Relaxed surfaces of Y8C5 (C2/m)

Miller indices refer to the conventional cell with roughly a = 12.2 Å, b = 7.2 Å, c = 8.6 Å, beta = 133.8°. A slab's termination, or an adsorbate's site, needn't be the most stable one. Unless it was free, the lattice is the bulk crystal's, which may come from another functional.

A (010) slab with C3Y12 beyond the crystal's formula (13 C and 28 Y atoms), relaxed in r2SCAN:
41
Lattice="8.647 0 0 -0.2057 8.7823 0 0 0 26.2189" pbc="T T F"
Y 0.321 1.871 7.907
Y 8.12 6.912 7.907
Y 3.807 2.675 7.97
Y 4.634 6.107 7.97
C 2.006 2.112 9.394
C 6.436 6.671 9.394
C 4.221 4.391 9.505
Y 6.041 0.227 9.559
Y 2.4 8.555 9.559
Y 6.736 4.191 9.656
Y 1.705 4.591 9.656
C 4.324 0 11.24
Y 3.845 2.451 11.256
Y 4.596 6.331 11.256
Y 0.374 1.877 11.396
C -0.103 4.391 11.357
Y 8.067 6.905 11.396
C 0 0 13.109
Y 6.079 0.171 13.109
C 2.249 2.314 13.109
Y 6.884 4.183 13.109
Y 1.558 4.6 13.109
C 6.192 6.468 13.109
Y 2.362 8.611 13.109
Y 0.374 1.877 14.822
Y 8.067 6.905 14.822
C -0.103 4.391 14.862
C 4.324 0 14.979
Y 3.845 2.451 14.962
Y 4.596 6.331 14.962
Y 6.736 4.191 16.563
Y 1.705 4.591 16.563
Y 6.041 0.227 16.66
C 4.221 4.391 16.714
Y 2.4 8.555 16.66
C 2.006 2.112 16.824
C 6.436 6.671 16.824
Y 3.807 2.675 18.249
Y 4.634 6.107 18.249
Y 0.321 1.871 18.312
Y 8.12 6.912 18.312

A (010) slab with C3Y16 beyond the crystal's formula (28 C and 56 Y atoms), relaxed in r2SCAN:
84
Lattice="8.7847 0 0 0.405 17.2893 0 0 0 26.2189" pbc="T T F"
Y 2.373 8.271 7.756
Y 6.816 9.018 7.756
Y 6.921 0.332 7.908
Y 2.269 16.957 7.908
Y 6.221 3.815 7.969
Y 2.795 4.726 7.968
Y 6.395 12.564 7.968
Y 2.969 13.474 7.969
C 4.595 8.645 8.079
C 6.726 2.022 9.401
C 2.262 6.563 9.364
C 6.928 10.726 9.364
C 2.464 15.268 9.401
C 4.509 4.294 9.475
Y 8.746 6.026 9.531
Y 0.444 11.263 9.531
C 4.68 12.996 9.475
Y 0.288 2.574 9.568
Y 4.784 6.886 9.616
Y 4.406 10.403 9.616
Y 8.901 14.715 9.568
Y 4.239 1.808 9.667
Y 4.951 15.481 9.667
C 0.111 4.32 11.227
C 9.079 12.969 11.227
Y 6.436 3.904 11.252
Y 2.577 4.737 11.25
Y 6.613 12.553 11.25
Y 2.754 13.385 11.252
C 4.392 0 11.37
Y 6.915 0.415 11.402
Y 2.097 8.192 11.397
C 4.595 8.645 11.427
Y 7.092 9.097 11.397
Y 2.275 16.874 11.402
C 0 0 13.109
Y 4.229 1.672 13.109
C 6.534 2.313 13.109
Y 0.236 2.56 13.109
Y 8.765 6.085 13.109
C 2.469 6.33 13.109
Y 4.783 6.982 13.109
C 0.202 8.645 13.109
Y 4.407 10.308 13.109
C 6.721 10.959 13.109
Y 0.425 11.204 13.109
Y 8.954 14.729 13.109
C 2.655 14.977 13.109
Y 4.961 15.617 13.109
C 4.392 0 14.849
Y 6.915 0.415 14.816
Y 2.097 8.192 14.822
C 4.595 8.645 14.792
Y 7.092 9.097 14.822
Y 2.275 16.874 14.816
Y 6.436 3.904 14.967
C 0.111 4.32 14.992
Y 2.577 4.737 14.969
Y 6.613 12.553 14.969
C 9.079 12.969 14.992
Y 2.754 13.385 14.967
Y 4.239 1.808 16.552
Y 4.784 6.886 16.603
Y 4.406 10.403 16.603
Y 4.951 15.481 16.552
Y 0.288 2.574 16.65
C 4.509 4.294 16.744
Y 8.746 6.026 16.688
Y 0.444 11.263 16.688
C 4.68 12.996 16.744
Y 8.901 14.715 16.65
C 6.726 2.022 16.818
C 2.464 15.268 16.818
C 2.262 6.563 16.855
C 6.928 10.726 16.855
C 4.595 8.645 18.14
Y 6.221 3.815 18.25
Y 2.969 13.474 18.25
Y 6.921 0.332 18.31
Y 2.795 4.726 18.251
Y 6.395 12.564 18.251
Y 2.269 16.957 18.31
Y 2.373 8.271 18.463
Y 6.816 9.018 18.463

A (010) slab with Y4 beyond the crystal's formula (15 C and 28 Y atoms), relaxed in r2SCAN:
43
Lattice="8.647 0 0 -0.2057 8.7823 0 0 0 26.2189" pbc="T T F"
Y 0.303 2.179 7.759
Y 8.138 6.603 7.759
Y 3.807 2.662 7.974
Y 4.635 6.12 7.974
C -0.103 4.391 8.088
C 2.004 2.099 9.377
C 6.437 6.683 9.377
Y 6.052 0.186 9.544
C 4.221 4.391 9.458
Y 2.389 8.596 9.544
Y 6.796 4.167 9.625
Y 1.645 4.615 9.625
C 4.324 0 11.214
Y 3.857 2.452 11.247
Y 4.584 6.33 11.247
Y 0.407 1.909 11.402
C -0.103 4.391 11.437
Y 8.035 6.874 11.402
C 0 0 13.109
Y 6.087 0.168 13.109
C 2.271 2.316 13.109
Y 6.882 4.165 13.109
Y 1.559 4.617 13.109
C 6.171 6.467 13.109
Y 2.355 8.615 13.109
Y 0.407 1.909 14.817
C -0.103 4.391 14.781
Y 8.035 6.874 14.817
C 4.324 0 15.005
Y 3.857 2.452 14.972
Y 4.584 6.33 14.972
Y 6.796 4.167 16.594
Y 1.645 4.615 16.594
Y 6.052 0.186 16.675
Y 2.389 8.596 16.675
C 2.004 2.099 16.842
C 4.221 4.391 16.761
C 6.437 6.683 16.842
C -0.103 4.391 18.131
Y 3.807 2.662 18.245
Y 4.635 6.12 18.245
Y 0.303 2.179 18.46
Y 8.138 6.603 18.46

A (010) slab with CY12 beyond the crystal's formula (26 C and 52 Y atoms), relaxed in r2SCAN:
78
Lattice="8.647 0 0 -0.4114 17.5646 0 0 0 26.2189" pbc="T T F"
Y 4.67 6.069 7.92
Y 8.149 6.957 7.89
Y 0.087 10.607 7.89
Y 3.565 11.495 7.92
Y 3.599 2.637 8.015
Y 4.637 14.927 8.015
C 6.449 6.655 9.344
C 1.786 10.91 9.344
C 4.301 4.336 9.462
Y 2.415 8.549 9.513
Y 5.821 9.015 9.513
C 3.934 13.228 9.462
Y 5.992 0.192 9.632
Y 6.78 4.191 9.565
Y 1.455 13.373 9.565
Y 2.244 17.373 9.632
C 2.123 2.076 9.695
Y 1.755 4.566 9.718
Y 6.48 12.999 9.718
C 6.112 15.489 9.695
Y 4.61 6.325 11.195
C 4.118 8.782 11.193
Y 3.625 11.24 11.195
C 4.324 0 11.3
Y 3.874 2.474 11.33
C -0.098 4.372 11.33
C 8.333 13.193 11.33
Y 4.362 15.09 11.33
Y 0.434 1.908 11.444
Y 8.065 6.899 11.358
Y 0.171 10.666 11.358
Y 7.802 15.656 11.444
C 6.202 6.455 13.001
C 2.034 11.11 13.001
C 0 0 13.126
Y 6.885 4.168 13.067
Y 2.358 8.615 13.065
C -0.206 8.782 13.093
Y 5.878 8.95 13.065
Y 1.35 13.397 13.067
Y 6.084 0.168 13.154
C 2.24 2.328 13.218
Y 1.556 4.615 13.152
Y 6.68 12.95 13.152
C 5.996 15.237 13.218
Y 2.152 17.397 13.154
Y 8.008 6.874 14.774
Y 0.228 10.69 14.774
Y 0.376 1.884 14.861
C 8.539 4.411 14.889
Y 4.567 6.308 14.889
C 4.118 8.782 14.919
Y 3.668 11.256 14.889
C -0.304 13.154 14.889
Y 7.859 15.681 14.861
C 4.324 0 15.026
Y 3.831 2.457 15.024
Y 4.405 15.107 15.024
Y 6.686 4.216 16.501
C 6.318 6.707 16.524
C 1.917 10.858 16.524
Y 1.549 13.348 16.501
Y 2.449 8.59 16.587
Y 5.786 8.974 16.587
Y 6.026 0.233 16.706
Y 1.661 4.591 16.654
Y 6.574 12.974 16.654
Y 2.209 17.332 16.706
C 4.14 4.446 16.757
C 4.096 13.118 16.757
C 1.992 2.127 16.875
C 6.244 15.437 16.875
Y 4.843 6.145 18.204
Y 3.393 11.42 18.204
Y 0.292 1.825 18.329
Y 3.771 2.713 18.298
Y 4.465 14.852 18.298
Y 7.943 15.739 18.329

A (010) slab with CY14 beyond the crystal's formula (26 C and 54 Y atoms), relaxed in r2SCAN:
80
Lattice="8.7847 0 0 0.405 17.2893 0 0 0 26.2189" pbc="T T F"
Y 6.979 0.303 7.916
Y 7.208 9.053 7.922
Y 6.427 12.524 7.94
Y 2.314 16.905 7.911
Y 6.248 3.822 7.962
Y 2.82 4.906 8.005
Y 3.019 13.443 7.959
C 6.772 2.017 9.376
C 6.987 10.708 9.367
C 2.513 15.22 9.409
C 4.527 4.262 9.475
C 4.714 12.898 9.488
Y 8.939 14.682 9.532
Y 4.278 1.781 9.62
Y 0.327 2.599 9.565
Y 8.767 6.011 9.594
Y 4.47 10.412 9.558
Y 0.53 11.29 9.607
C 2.286 6.42 9.665
Y 4.768 6.774 9.703
Y 4.989 15.456 9.681
Y 6.633 12.545 11.233
C 0.319 12.973 11.227
Y 2.793 13.372 11.25
Y 6.449 3.884 11.255
C 0.121 4.274 11.276
Y 2.606 4.717 11.322
C 4.586 8.646 11.309
Y 6.938 0.405 11.397
Y 2.088 8.165 11.371
Y 7.123 9.064 11.406
Y 2.289 16.866 11.393
C 4.822 17.281 11.354
C 6.711 10.938 13.027
C 0 0 13.109
Y 4.227 1.662 13.096
C 6.525 2.302 13.116
Y 0.224 2.557 13.131
Y 8.752 6.082 13.125
C 0.202 8.645 13.109
Y 4.413 10.304 13.066
Y 0.438 11.207 13.094
Y 8.966 14.732 13.088
C 2.665 14.987 13.103
Y 4.963 15.627 13.123
C 2.479 6.351 13.192
Y 4.776 6.986 13.153
Y 6.901 0.424 14.826
Y 2.067 8.226 14.813
Y 7.102 9.125 14.848
Y 2.252 16.884 14.822
C 4.368 0.008 14.865
C 4.604 8.643 14.91
Y 6.583 12.572 14.897
C 9.069 13.015 14.943
Y 6.397 3.917 14.969
C 8.871 4.317 14.992
Y 2.557 4.744 14.985
Y 2.74 13.405 14.964
Y 4.201 1.834 16.538
Y 4.422 10.516 16.516
Y 8.66 5.999 16.612
C 6.904 10.869 16.554
Y 0.423 11.278 16.625
Y 4.912 15.508 16.599
Y 0.251 2.607 16.687
C 4.476 4.391 16.73
Y 4.72 6.877 16.661
C 4.663 13.027 16.744
Y 8.863 14.69 16.654
C 6.677 2.069 16.81
C 2.417 15.273 16.843
C 2.202 6.581 16.852
Y 6.37 12.383 18.213
Y 6.876 0.385 18.308
Y 6.17 3.846 18.26
Y 2.763 4.765 18.278
Y 1.982 8.237 18.296
Y 2.942 13.467 18.256
Y 2.21 16.986 18.303

A (010) slab with Y8 beyond the crystal's formula (30 C and 56 Y atoms), relaxed in r2SCAN:
86
Lattice="8.647 0 0 -0.4114 17.5646 0 0 0 29.6158" pbc="T T F"
Y 2.16 8.584 7.826
Y 6.076 8.98 7.826
C -0.206 8.782 8.457
C 4.118 8.782 9.226
Y 8.142 6.756 9.432
Y 0.094 10.809 9.432
Y 4.6 6.277 9.594
Y 3.636 11.288 9.594
Y 3.575 2.711 9.688
Y 4.66 14.854 9.688
C 6.441 6.675 11.125
C 1.795 10.89 11.125
C 4.235 4.399 11.178
Y 2.396 8.563 11.182
Y 5.84 9.001 11.182
C 4 13.165 11.178
Y 5.991 0.186 11.291
Y 6.666 4.197 11.314
Y 1.569 13.367 11.314
Y 2.244 17.379 11.291
C 2.12 2.081 11.353
Y 1.729 4.568 11.405
Y 6.507 12.997 11.405
C 6.116 15.483 11.353
Y 4.609 6.334 12.932
C 4.118 8.782 12.887
Y 3.627 11.231 12.932
C 4.324 0 12.967
Y 3.865 2.474 12.998
C 8.535 4.388 13.023
C -0.299 13.176 13.023
Y 4.37 15.091 12.998
Y 0.435 1.903 13.119
Y 8.025 6.868 13.088
Y 0.211 10.697 13.088
Y 7.801 15.661 13.119
C 0 0 14.843
Y 6.082 0.176 14.835
Y 6.883 4.16 14.787
Y 1.559 4.623 14.829
C 6.201 6.445 14.752
Y 2.359 8.606 14.78
C -0.206 8.782 14.773
Y 5.877 8.959 14.78
C 2.034 11.12 14.752
Y 6.677 12.942 14.829
Y 1.353 13.405 14.787
Y 2.153 17.388 14.835
C 2.24 2.338 14.864
C 5.995 15.227 14.864
Y 0.417 1.914 16.528
Y 8.006 6.879 16.496
Y 0.229 10.686 16.496
Y 7.819 15.65 16.528
C -0.094 4.394 16.593
Y 4.576 6.309 16.618
C 4.118 8.782 16.649
Y 3.66 11.256 16.618
C 8.329 13.171 16.593
C 4.324 0 16.729
Y 3.833 2.448 16.684
Y 4.403 15.116 16.684
Y 6.712 4.215 18.211
Y 1.523 13.35 18.211
Y 1.775 4.585 18.302
C 6.322 6.701 18.263
Y 2.45 8.596 18.325
Y 5.786 8.968 18.325
C 1.914 10.864 18.263
Y 6.461 12.98 18.302
Y 6.046 0.219 18.434
C 4.206 4.383 18.438
C 4.029 13.182 18.438
Y 2.19 17.346 18.434
C 2 2.108 18.491
C 6.235 15.457 18.491
Y 4.866 6.071 19.927
Y 3.37 11.493 19.927
Y 3.841 2.505 20.022
Y 4.394 15.059 20.022
Y 0.299 2.027 20.184
Y 7.936 15.538 20.184
C 4.324 0 20.39
C 0 0 21.159
Y 6.282 0.198 21.79
Y 1.954 17.367 21.79

A (010) slab with C3Y20 beyond the crystal's formula (28 C and 60 Y atoms), relaxed in r2SCAN:
88
Lattice="8.7847 0 0 0.405 17.2893 0 0 0 29.6158" pbc="T T F"
Y 0.505 2.7 7.872
Y 8.482 5.944 7.872
C 0.101 4.322 9.347
Y 6.927 0.346 9.558
Y 6.294 3.797 9.602
Y 2.693 4.848 9.602
Y 2.06 8.298 9.558
Y 7.056 9.027 9.59
Y 2.336 16.907 9.59
Y 6.405 12.53 9.688
Y 2.988 13.404 9.688
C 6.704 2.003 11.126
C 2.284 6.641 11.126
C 6.93 10.719 11.117
C 2.462 15.215 11.117
Y 0.303 2.578 11.184
C 4.494 4.322 11.212
Y 8.684 6.067 11.184
C 4.696 12.967 11.219
Y 4.23 1.82 11.309
Y 4.757 6.824 11.309
Y 0.485 11.259 11.289
Y 8.907 14.675 11.289
Y 4.433 10.478 11.376
Y 4.959 15.456 11.376
Y 6.414 3.875 12.93
C 0.101 4.322 12.886
Y 2.574 4.77 12.93
C 4.606 8.649 13.049
Y 6.624 12.555 12.981
C 0.304 12.967 12.974
Y 2.768 13.379 12.981
C 4.786 17.285 13.049
Y 6.903 0.421 13.092
Y 2.084 8.224 13.092
Y 7.112 9.092 13.108
Y 2.28 16.842 13.108
C 0 0 14.808
Y 4.215 1.664 14.795
C 6.516 2.305 14.799
Y 0.233 2.564 14.772
Y 8.755 6.081 14.772
C 2.471 6.34 14.799
Y 4.772 6.981 14.795
C 0.202 8.645 14.808
Y 4.418 10.309 14.821
C 6.719 10.949 14.817
Y 0.435 11.209 14.844
Y 8.957 14.725 14.844
C 2.674 14.984 14.817
Y 4.974 15.625 14.821
Y 6.909 0.447 16.508
Y 2.078 8.198 16.508
Y 7.106 9.065 16.524
Y 2.286 16.869 16.524
C 4.404 0.004 16.566
Y 6.422 3.91 16.635
C 0.101 4.322 16.642
Y 2.565 4.734 16.635
C 4.583 8.64 16.566
Y 6.616 12.52 16.686
C 0.304 12.967 16.73
Y 2.776 13.414 16.686
Y 4.231 1.833 18.24
Y 4.757 6.812 18.24
Y 0.283 2.614 18.326
Y 8.705 6.03 18.326
Y 4.433 10.465 18.307
Y 4.96 15.469 18.307
C 4.494 4.322 18.397
Y 0.506 11.222 18.431
C 4.696 12.967 18.404
Y 8.886 14.712 18.431
C 6.727 2.074 18.499
C 2.26 6.57 18.499
C 6.906 10.648 18.49
C 2.486 15.286 18.49
Y 6.202 3.886 19.928
Y 2.785 4.759 19.928
Y 6.854 0.382 20.025
Y 2.133 8.262 20.025
Y 6.496 12.442 20.014
Y 2.896 13.492 20.014
Y 7.129 8.991 20.058
Y 2.263 16.943 20.058
C 0.304 12.967 20.269
Y 0.708 11.345 21.743
Y 8.685 14.589 21.743

A (010) slab with Y10 beyond the crystal's formula (30 C and 58 Y atoms), relaxed in r2SCAN:
88
Lattice="12.1813 0 0 0.197 12.4684 0 0 0 29.4338" pbc="T T F"
Y 10.829 11.626 7.843
Y 1.65 0.685 7.851
Y 4.388 1.975 9.338
Y 10.618 8.234 9.339
Y 8.023 10.447 9.331
C 3.192 0.011 9.434
Y 1.663 4.013 9.427
Y 7.977 4.057 9.448
Y 1.931 10.416 9.449
C 0.271 12.311 9.413
C 9.32 12.322 9.45
Y 10.693 1.801 9.566
C 9.315 9.226 10.912
C 3.096 3.161 10.979
Y 1.66 0.996 11.112
C 9.179 3.065 11.051
Y 10.791 11.321 11.111
Y 7.777 0.933 11.207
Y 4.513 5.095 11.157
Y 7.855 7.306 11.222
Y 10.708 5.165 11.345
Y 1.622 7.326 11.341
C 2.993 9.457 11.316
Y 4.609 11.403 11.253
C 3.317 6.244 12.821
Y 4.465 8.33 12.837
Y 4.459 1.949 12.944
Y 7.832 4.156 12.861
Y 1.739 4.28 12.918
C 9.069 6.213 12.863
Y 10.628 8.193 12.905
Y 7.911 10.504 12.917
C 9.515 12.449 12.928
C 2.873 0.04 12.984
Y 10.502 2.042 12.954
C 0.105 6.266 12.975
Y 1.841 10.445 13.047
C 6.081 0 13.063
C 9.139 3.1 14.642
Y 10.604 5.163 14.635
Y 7.735 0.999 14.662
Y 1.783 7.291 14.654
C 3.244 9.344 14.735
C 9.233 9.359 14.699
Y 4.646 11.455 14.676
Y 1.676 1.071 14.798
C 3.141 3.134 14.792
Y 4.544 5.235 14.771
Y 7.831 7.247 14.758
Y 10.694 11.411 14.78
C 6.199 6.235 16.37
C 9.407 6.194 16.45
Y 10.636 8.257 16.387
Y 10.541 1.954 16.515
Y 1.778 4.192 16.48
Y 7.821 4.285 16.49
C 2.962 6.253 16.505
Y 4.566 8.198 16.516
Y 1.849 10.51 16.529
C 12.372 12.437 16.459
C 3.211 0.021 16.571
Y 4.447 2.078 16.573
Y 8.012 10.372 16.597
C 9.16 12.458 16.613
Y 1.572 1.069 18.089
C 9.483 9.245 18.118
Y 10.855 11.376 18.093
Y 4.502 5.301 18.227
Y 7.868 7.3 18.181
Y 4.622 11.397 18.212
Y 7.767 1.139 18.277
Y 10.62 5.238 18.322
Y 1.685 7.382 18.323
C 3.101 3.169 18.383
C 9.183 3.073 18.455
C 3.162 9.477 18.522
Y 1.586 4.433 19.868
Y 4.302 2.177 19.986
Y 10.617 2.221 20.007
C 9.088 6.223 20
C 3.157 6.381 19.984
C 12.206 6.392 20.021
Y 10.546 8.287 19.985
Y 7.891 4.259 20.096
Y 4.454 8.256 20.103
Y 1.859 10.468 20.095
Y 10.63 5.549 21.583
Y 1.648 7.076 21.59

A (010) slab with C3Y8 beyond the crystal's formula (18 C and 32 Y atoms), relaxed in r2SCAN:
50
Lattice="8.647 0 0 -0.2057 8.7823 0 0 0 29.4338" pbc="T T F"
Y 0.594 1.711 7.8
Y 7.848 7.071 7.8
C 0 0 9.304
C 2.109 2.292 9.433
Y 6.868 4.211 9.385
Y 1.573 4.571 9.385
C 6.333 6.49 9.433
Y 6.159 0.16 9.475
Y 2.283 8.622 9.475
C 4.324 0 11.093
Y 0.353 1.926 11.099
C -0.103 4.391 11.054
Y 8.088 6.857 11.099
Y 3.783 2.475 11.219
Y 4.658 6.308 11.219
Y 5.98 0.24 12.933
C 1.979 2.032 12.933
Y 6.79 4.224 12.933
Y 1.651 4.558 12.933
C 6.462 6.75 12.933
Y 2.461 8.542 12.933
C 4.221 4.391 12.952
Y 3.803 2.482 14.628
Y 4.639 6.3 14.628
C 4.324 0 14.652
Y 0.418 1.909 14.806
C -0.103 4.391 14.782
Y 8.023 6.874 14.806
C 0 0 16.482
Y 6.078 0.167 16.501
C 2.241 2.359 16.501
Y 6.888 4.151 16.501
Y 1.554 4.631 16.501
C 6.2 6.423 16.501
Y 2.364 8.615 16.501
Y 0.437 1.916 18.215
Y 8.004 6.866 18.215
Y 3.868 2.465 18.335
C -0.103 4.391 18.341
Y 4.574 6.317 18.335
C 4.324 0 18.379
Y 5.999 0.18 20.049
C 2.112 2.099 20.001
Y 6.709 4.231 19.959
Y 1.732 4.551 19.959
C 6.329 6.683 20.001
Y 2.442 8.602 20.049
C 4.221 4.391 20.13
Y 3.627 2.68 21.634
Y 4.814 6.102 21.634

A (010) slab with C3Y12 beyond the crystal's formula (28 C and 52 Y atoms), relaxed in r2SCAN:
80
Lattice="8.647 0 0 -0.4114 17.5646 0 0 0 26.2189" pbc="T T F"
Y 4.677 5.858 7.832
Y 8.181 6.909 7.822
Y 0.055 10.655 7.822
Y 3.559 11.707 7.832
Y 3.58 2.232 8.003
Y 4.655 15.332 8.003
C 4.324 0 8.284
C 6.449 6.578 9.22
C 1.786 10.987 9.22
Y 2.433 8.582 9.347
Y 5.803 8.983 9.347
C 4.368 4.129 9.365
C 3.868 13.435 9.365
Y 6.84 4.148 9.559
Y 1.395 13.417 9.559
Y 1.798 4.464 9.695
Y 6.437 13.101 9.695
Y 6.027 0.265 9.785
C 2.067 2.023 9.84
C 6.168 15.541 9.84
Y 2.209 17.3 9.785
C 4.118 8.782 11
Y 4.609 6.298 11.072
Y 3.626 11.266 11.072
C -0.065 4.395 11.34
Y 8.074 6.883 11.282
Y 0.162 10.682 11.282
C 8.3 13.169 11.34
Y 3.857 2.437 11.421
Y 4.379 15.127 11.421
C 4.324 0 11.563
Y 0.432 1.927 11.56
Y 7.804 15.638 11.56
C 6.19 6.442 12.852
Y 2.374 8.621 12.923
Y 5.862 8.943 12.923
C 2.045 11.123 12.852
Y 6.874 4.161 13.038
Y 1.362 13.404 13.038
C -0.206 8.782 13.055
C 0 0 13.163
Y 1.568 4.622 13.181
Y 6.668 12.943 13.181
Y 6.067 0.161 13.296
Y 2.168 17.403 13.296
C 2.251 2.341 13.367
C 5.985 15.224 13.367
Y 8.01 6.856 14.659
C 4.118 8.782 14.656
Y 0.226 10.709 14.659
Y 4.584 6.345 14.798
Y 3.651 11.219 14.798
Y 0.368 1.9 14.937
C 8.506 4.387 14.879
C -0.271 13.178 14.879
Y 7.868 15.665 14.937
Y 3.832 2.484 15.147
Y 4.404 15.081 15.147
C 4.324 0 15.219
C 6.374 6.759 16.379
Y 2.414 8.518 16.433
Y 5.821 9.047 16.433
C 1.861 10.806 16.379
Y 6.643 4.319 16.524
Y 1.593 13.246 16.524
Y 1.601 4.634 16.66
Y 6.635 12.93 16.66
Y 6.008 0.201 16.872
C 4.073 4.653 16.854
C 4.162 12.912 16.854
Y 2.227 17.364 16.872
C 1.992 2.204 16.999
C 6.244 15.36 16.999
C 4.118 8.782 17.935
Y 4.861 6.55 18.216
Y 3.375 11.014 18.216
Y 0.261 1.873 18.397
Y 3.764 2.924 18.387
Y 4.471 14.64 18.387
Y 7.975 15.691 18.397

A (010) slab with C2Y10 beyond the crystal's formula (32 C and 58 Y atoms), relaxed in r2SCAN:
90
Lattice="12.1813 0 0 0.197 12.4684 0 0 0 29.4338" pbc="T T F"
Y 1.604 0.679 7.843
Y 10.757 11.634 7.824
Y 10.483 8.075 9.244
Y 4.39 1.942 9.324
Y 8.17 4.245 9.304
Y 1.709 3.998 9.413
Y 1.931 10.399 9.418
Y 7.997 10.416 9.361
C 0.241 12.222 9.397
C 3.366 12.462 9.393
C 9.293 12.309 9.452
Y 10.692 1.772 9.574
C 9.32 6.156 9.699
C 9.269 9.259 10.943
C 9.215 3.055 11.049
C 3.123 3.151 10.968
Y 1.647 0.987 11.086
Y 10.763 11.282 11.108
Y 7.782 0.956 11.197
Y 4.506 5.091 11.157
Y 7.896 7.241 11.161
Y 4.59 11.414 11.235
Y 10.694 5.148 11.287
Y 1.63 7.323 11.346
C 2.959 9.45 11.305
Y 7.866 4.143 12.844
C 3.33 6.239 12.812
Y 4.454 8.335 12.826
C 2.869 0.043 12.929
Y 4.453 1.943 12.945
Y 10.501 2.033 12.946
Y 1.742 4.281 12.917
Y 10.6 8.177 12.898
Y 7.92 10.499 12.927
C 9.517 12.448 12.925
C 6.091 0.023 13.042
C 9.057 6.196 13.003
C 0.118 6.302 13.009
Y 1.835 10.451 13.044
C 9.154 3.076 14.647
Y 10.591 5.179 14.641
Y 7.743 1.003 14.659
Y 1.773 7.297 14.659
C 3.226 9.337 14.713
C 9.251 9.366 14.721
Y 4.649 11.445 14.65
Y 1.689 1.056 14.793
C 3.125 3.158 14.787
Y 4.537 5.231 14.775
Y 7.827 7.257 14.784
Y 10.704 11.406 14.775
C 3.223 0.038 16.431
C 6.189 6.211 16.392
Y 10.642 8.252 16.39
C 12.358 12.401 16.425
Y 10.538 1.953 16.516
Y 1.779 4.201 16.488
Y 7.827 4.291 16.489
C 9.411 6.191 16.505
C 2.96 6.255 16.509
Y 4.556 8.204 16.507
Y 1.877 10.525 16.536
Y 4.413 2.092 16.59
Y 8.023 10.368 16.608
C 9.147 12.464 16.622
Y 1.586 1.086 18.147
C 9.517 9.252 18.129
Y 10.847 11.38 18.088
Y 4.497 5.278 18.237
Y 7.887 7.288 18.199
Y 7.774 1.143 18.277
Y 10.633 5.247 18.348
Y 1.714 7.421 18.326
Y 4.58 11.461 18.273
C 3.065 3.179 18.385
C 9.157 3.083 18.465
C 3.208 9.443 18.491
C 2.959 0.078 19.735
Y 1.588 4.462 19.86
Y 10.571 2.236 20.021
C 9.111 6.241 20.041
C 3.184 6.394 19.982
C 12.236 6.481 20.037
Y 10.546 8.304 20.016
Y 4.11 1.99 20.129
Y 7.889 4.292 20.11
Y 4.48 8.286 20.073
Y 1.994 10.627 20.189
Y 10.676 5.555 21.591
Y 1.719 7.068 21.61

A (010) slab with Y6 beyond the crystal's formula (30 C and 54 Y atoms), relaxed in r2SCAN:
84
Lattice="8.647 0 0 -0.4114 17.5646 0 0 0 26.2189" pbc="T T F"
Y 7.97 15.31 7.681
Y 0.169 10.957 7.812
Y 3.604 2.879 7.942
Y 4.593 6.476 7.926
Y 8.067 7.016 7.928
Y 4.447 14.777 7.901
Y 3.663 11.146 7.969
C -0.235 13.167 8.083
C 4.146 8.794 8.201
C 6.245 15.492 9.235
Y 6.013 0.215 9.427
C 4.109 13.075 9.42
Y 2.234 17.472 9.433
C 4.236 4.542 9.476
C 6.505 6.755 9.484
C 1.794 10.889 9.501
C 2.138 2.181 9.581
Y 6.69 4.314 9.552
Y 2.389 8.565 9.643
Y 6.639 12.957 9.61
Y 1.515 13.379 9.62
Y 1.718 4.638 9.717
Y 5.847 9.07 9.679
Y 4.401 15.111 11.149
C 3.958 17.561 11.08
Y 3.879 2.512 11.222
Y 0.436 1.929 11.338
C 8.533 4.397 11.329
Y 4.609 6.387 11.321
Y 3.62 11.234 11.344
Y 7.853 15.663 11.346
Y 0.21 10.703 11.438
C -0.274 13.203 11.431
Y 8.048 6.899 11.463
C 4.104 8.826 11.479
Y 6.085 0.166 12.993
C 5.978 15.23 12.978
Y 2.174 17.382 12.994
C 2.241 2.337 13.08
Y 6.884 4.164 13.083
Y 1.557 4.618 13.136
C 6.2 6.446 13.139
C 8.408 8.821 13.115
Y 6.682 12.946 13.072
Y 1.348 13.401 13.147
C -0.378 17.526 13.104
Y 2.356 8.617 13.226
Y 5.856 8.965 13.224
C 2.051 11.117 13.241
C 3.925 17.521 14.74
Y 0.393 1.883 14.756
C 8.303 13.144 14.788
Y 7.82 15.644 14.78
Y 3.833 2.395 14.898
C -0.092 4.385 14.89
Y 8.005 6.854 14.881
Y 0.177 10.684 14.873
Y 4.41 15.113 14.875
Y 4.563 6.27 14.997
C 4.072 8.786 15.139
Y 3.629 11.235 15.07
Y 6.724 4.144 16.502
Y 2.183 17.277 16.54
Y 6.052 0.217 16.576
C 6.304 6.601 16.638
Y 6.515 12.968 16.599
Y 1.391 13.389 16.609
C 1.936 2.028 16.735
C 4.206 4.241 16.743
Y 1.751 4.468 16.667
C 6.235 15.457 16.718
Y 2.429 8.568 16.792
Y 5.796 8.875 16.786
C 3.921 13.271 16.799
C 1.785 10.854 16.984
C 3.884 17.553 18.018
C 8.264 13.18 18.136
Y 4.367 15.201 18.25
Y 0.374 1.767 18.291
Y 3.848 2.307 18.293
Y 4.837 5.903 18.276
Y 3.583 11.569 18.318
Y 7.861 15.39 18.407
Y 0.06 11.036 18.538
